Relaxed surfaces of GeNi3 (Pm-3m)

Miller indices refer to the conventional cell with roughly a = 3.5 Å. A slab's termination, or an adsorbate's site, needn't be the most stable one. Unless it was free, the lattice is the bulk crystal's, which may come from another functional.

A (111) slab (5 Ge and 15 Ni atoms), relaxed in RPBE:
20
Lattice="5.1034 0 0 2.5517 4.4196 0 0 0 22.3137" pbc="T T F"
Ge 0 0 6.914
Ni 3.829 2.211 7.035
Ni 6.377 2.211 7.035
Ni 5.103 4.417 7.035
Ni 1.272 0.734 9.075
Ni 3.831 0.734 9.075
Ge 5.103 2.946 9.072
Ni 2.552 2.951 9.075
Ge 2.552 1.473 11.157
Ni 5.103 1.473 11.157
Ni 3.828 3.683 11.157
Ni 6.379 3.683 11.157
Ge 0 0 13.242
Ni 3.831 2.212 13.238
Ni 6.375 2.212 13.238
Ni 5.103 4.415 13.238
Ni 1.274 0.736 15.279
Ni 3.829 0.736 15.279
Ni 2.552 2.949 15.279
Ge 5.103 2.946 15.4

A (111) slab with H added as an adsorbate (15 Ge, 1 H and 45 Ni atoms), relaxed in RPBE with the first 36 atoms held:
61
Lattice="7.655 4.4196 0 0 8.8393 0 0 0 22.3137" pbc="T T F"
Ge 0 0 5.664
Ge 2.552 4.42 5.664
Ge 5.103 8.839 5.664
Ni 1.274 2.211 5.785
Ni 3.829 2.211 5.785
Ni 0 4.417 5.785
Ni 5.103 4.417 5.785
Ni 1.278 6.631 5.785
Ni 3.826 6.631 5.785
Ni 6.381 6.631 5.785
Ni 2.552 8.837 5.785
Ni 6.377 11.05 5.785
Ni 1.272 0.734 7.825
Ge 0 2.946 7.822
Ge 5.103 2.946 7.822
Ni 2.552 2.951 7.825
Ni 1.28 5.154 7.825
Ni 3.824 5.154 7.825
Ni 6.383 5.154 7.825
Ni 0 7.371 7.825
Ge 2.552 7.366 7.822
Ni 5.103 7.371 7.825
Ni 3.831 9.574 7.825
Ni 6.375 9.574 7.825
Ni 0 1.473 9.907
Ge 2.552 1.473 9.907
Ni 1.276 3.683 9.907
Ni 3.828 3.683 9.907
Ni 6.379 3.683 9.907
Ge 0 5.893 9.907
Ni 2.552 5.893 9.907
Ge 5.103 5.893 9.907
Ni 1.276 8.103 9.907
Ni 3.828 8.103 9.907
Ni 6.379 8.103 9.907
Ni 5.103 10.312 9.907
Ge 0 0 12.001
Ni 1.27 2.204 11.996
Ni 3.827 2.209 11.98
Ni 0 4.42 11.98
Ge 2.552 4.42 11.982
Ni 5.111 4.417 11.996
Ni 1.274 6.638 11.996
Ni 3.828 6.629 11.98
Ni 6.385 6.624 11.996
Ni 2.544 8.837 11.996
Ge 5.103 8.839 11.982
Ni 6.381 11.057 11.996
Ni 2.548 2.946 14.022
Ni 1.277 5.159 14.022
Ni 3.829 5.154 14.022
Ni 5.107 7.366 14.022
Ni 3.826 9.573 14.022
Ni 6.378 9.579 14.022
Ni 1.26 0.728 14.085
Ge 5.084 2.935 14.12
Ge 0 2.969 14.12
Ni 6.395 5.147 14.085
Ni 0 7.384 14.085
Ge 2.571 7.355 14.12
H 0 0 15.013

A (111) slab with H added as an adsorbate (15 Ge, 1 H and 45 Ni atoms), relaxed in RPBE with the first 36 atoms held:
61
Lattice="7.655 4.4196 0 0 8.8393 0 0 0 22.3137" pbc="T T F"
Ge 0 0 5.664
Ge 2.552 4.42 5.664
Ge 5.103 8.839 5.664
Ni 1.274 2.211 5.785
Ni 3.829 2.211 5.785
Ni 0 4.417 5.785
Ni 5.103 4.417 5.785
Ni 1.278 6.631 5.785
Ni 3.826 6.631 5.785
Ni 6.381 6.631 5.785
Ni 2.552 8.837 5.785
Ni 6.377 11.05 5.785
Ni 1.272 0.734 7.825
Ge 0 2.946 7.822
Ge 5.103 2.946 7.822
Ni 2.552 2.951 7.825
Ni 1.28 5.154 7.825
Ni 3.824 5.154 7.825
Ni 6.383 5.154 7.825
Ni 0 7.371 7.825
Ge 2.552 7.366 7.822
Ni 5.103 7.371 7.825
Ni 3.831 9.574 7.825
Ni 6.375 9.574 7.825
Ni 0 1.473 9.907
Ge 2.552 1.473 9.907
Ni 1.276 3.683 9.907
Ni 3.828 3.683 9.907
Ni 6.379 3.683 9.907
Ge 0 5.893 9.907
Ni 2.552 5.893 9.907
Ge 5.103 5.893 9.907
Ni 1.276 8.103 9.907
Ni 3.828 8.103 9.907
Ni 6.379 8.103 9.907
Ni 5.103 10.312 9.907
Ni 1.27 2.207 11.982
Ni 3.828 2.216 11.982
Ni 0 4.414 12
Ge 2.544 4.424 11.996
Ni 5.098 4.416 11.982
Ni 1.281 6.632 12
Ni 3.827 6.636 11.982
Ni 6.385 6.627 11.982
Ge 0 8.83 11.996
Ni 2.557 8.835 11.982
Ge 5.112 8.844 11.996
Ni 6.374 11.052 12
Ni 2.538 2.951 14.016
Ni 6.377 5.142 14.016
Ni 3.816 5.166 14.016
Ni 5.117 7.371 14.016
Ni 1.278 9.561 14.016
Ni 3.839 9.585 14.016
Ge 0 2.914 14.147
Ge 5.075 2.963 14.147
Ni 1.291 5.147 14.101
Ni 0 7.384 14.101
Ge 2.58 7.382 14.147
Ni 6.364 9.567 14.101
H 0 5.893 14.869

A (111) slab with CH3 added as an adsorbate (1 C, 15 Ge, 3 H and 45 Ni atoms), relaxed in RPBE with the first 36 atoms held:
64
Lattice="7.655 4.4196 0 0 8.8393 0 0 0 22.3137" pbc="T T F"
Ge 0 0 5.664
Ge 2.552 4.42 5.664
Ge 5.103 8.839 5.664
Ni 1.274 2.211 5.785
Ni 3.829 2.211 5.785
Ni 0 4.417 5.785
Ni 5.103 4.417 5.785
Ni 1.278 6.631 5.785
Ni 3.826 6.631 5.785
Ni 6.381 6.631 5.785
Ni 2.552 8.837 5.785
Ni 6.377 11.05 5.785
Ni 1.272 0.734 7.825
Ge 0 2.946 7.822
Ge 5.103 2.946 7.822
Ni 2.552 2.951 7.825
Ni 1.28 5.154 7.825
Ni 3.824 5.154 7.825
Ni 6.383 5.154 7.825
Ni 0 7.371 7.825
Ge 2.552 7.366 7.822
Ni 5.103 7.371 7.825
Ni 3.831 9.574 7.825
Ni 6.375 9.574 7.825
Ni 0 1.473 9.907
Ge 2.552 1.473 9.907
Ni 1.276 3.683 9.907
Ni 3.828 3.683 9.907
Ni 6.379 3.683 9.907
Ge 0 5.893 9.907
Ni 2.552 5.893 9.907
Ge 5.103 5.893 9.907
Ni 1.276 8.103 9.907
Ni 3.828 8.103 9.907
Ni 6.379 8.103 9.907
Ni 5.103 10.312 9.907
Ge 0 0 12.021
Ni 1.267 2.197 11.999
Ni 3.824 2.208 11.973
Ni 0 4.424 11.973
Ge 2.552 4.42 11.982
Ni 5.119 4.419 11.999
Ni 1.269 6.643 11.999
Ni 3.831 6.627 11.973
Ni 6.388 6.617 11.999
Ni 2.536 8.838 11.999
Ge 5.103 8.839 11.981
Ni 6.386 11.063 11.999
Ni 2.54 2.946 14.018
Ni 3.834 5.147 14.019
Ni 1.281 5.167 14.018
Ni 5.115 7.366 14.019
Ni 3.821 9.566 14.018
Ni 6.374 9.586 14.018
Ni 1.252 0.723 14.116
Ge 5.06 2.921 14.09
Ge 0 2.997 14.09
Ni 6.402 5.143 14.115
Ge 2.595 7.341 14.09
Ni 0 7.393 14.115
C 7.653 4.42 15.759
H 0.884 0.513 16.193
H 6.765 4.931 16.193
H 7.654 12.234 16.192

A (111) slab with CH3 added as an adsorbate (1 C, 15 Ge, 3 H and 45 Ni atoms), relaxed in RPBE with the first 36 atoms held:
64
Lattice="7.655 4.4196 0 0 8.8393 0 0 0 22.3137" pbc="T T F"
Ge 0 0 5.664
Ge 2.552 4.42 5.664
Ge 5.103 8.839 5.664
Ni 1.274 2.211 5.785
Ni 3.829 2.211 5.785
Ni 0 4.417 5.785
Ni 5.103 4.417 5.785
Ni 1.278 6.631 5.785
Ni 3.826 6.631 5.785
Ni 6.381 6.631 5.785
Ni 2.552 8.837 5.785
Ni 6.377 11.05 5.785
Ni 1.272 0.734 7.825
Ge 0 2.946 7.822
Ge 5.103 2.946 7.822
Ni 2.552 2.951 7.825
Ni 1.28 5.154 7.825
Ni 3.824 5.154 7.825
Ni 6.383 5.154 7.825
Ni 0 7.371 7.825
Ge 2.552 7.366 7.822
Ni 5.103 7.371 7.825
Ni 3.831 9.574 7.825
Ni 6.375 9.574 7.825
Ni 0 1.473 9.907
Ge 2.552 1.473 9.907
Ni 1.276 3.683 9.907
Ni 3.828 3.683 9.907
Ni 6.379 3.683 9.907
Ge 0 5.893 9.907
Ni 2.552 5.893 9.907
Ge 5.103 5.893 9.907
Ni 1.276 8.103 9.907
Ni 3.828 8.103 9.907
Ni 6.379 8.103 9.907
Ni 5.103 10.312 9.907
Ni 1.27 2.198 11.968
Ni 3.82 2.221 11.968
Ni 0 4.413 12.032
Ge 2.535 4.429 11.994
Ni 5.09 4.42 11.968
Ni 1.281 6.633 12.032
Ni 3.835 6.641 11.968
Ni 6.385 6.617 11.968
Ge 0 8.82 11.994
Ni 2.565 8.84 11.968
Ge 5.12 8.849 11.994
Ni 6.374 11.052 12.032
Ni 2.521 2.951 14.003
Ni 6.368 5.127 14.003
Ni 3.808 5.18 14.003
Ni 5.134 7.371 14.003
Ni 1.287 9.547 14.003
Ni 3.847 9.6 14.003
Ge 0 2.867 14.094
Ge 5.034 2.986 14.094
Ni 1.273 5.158 14.146
Ni 0 7.362 14.146
Ge 2.621 7.406 14.094
Ni 6.382 9.578 14.146
C 0 5.893 15.687
H 0.892 5.378 16.124
H 0 6.923 16.124
H 6.763 9.797 16.124
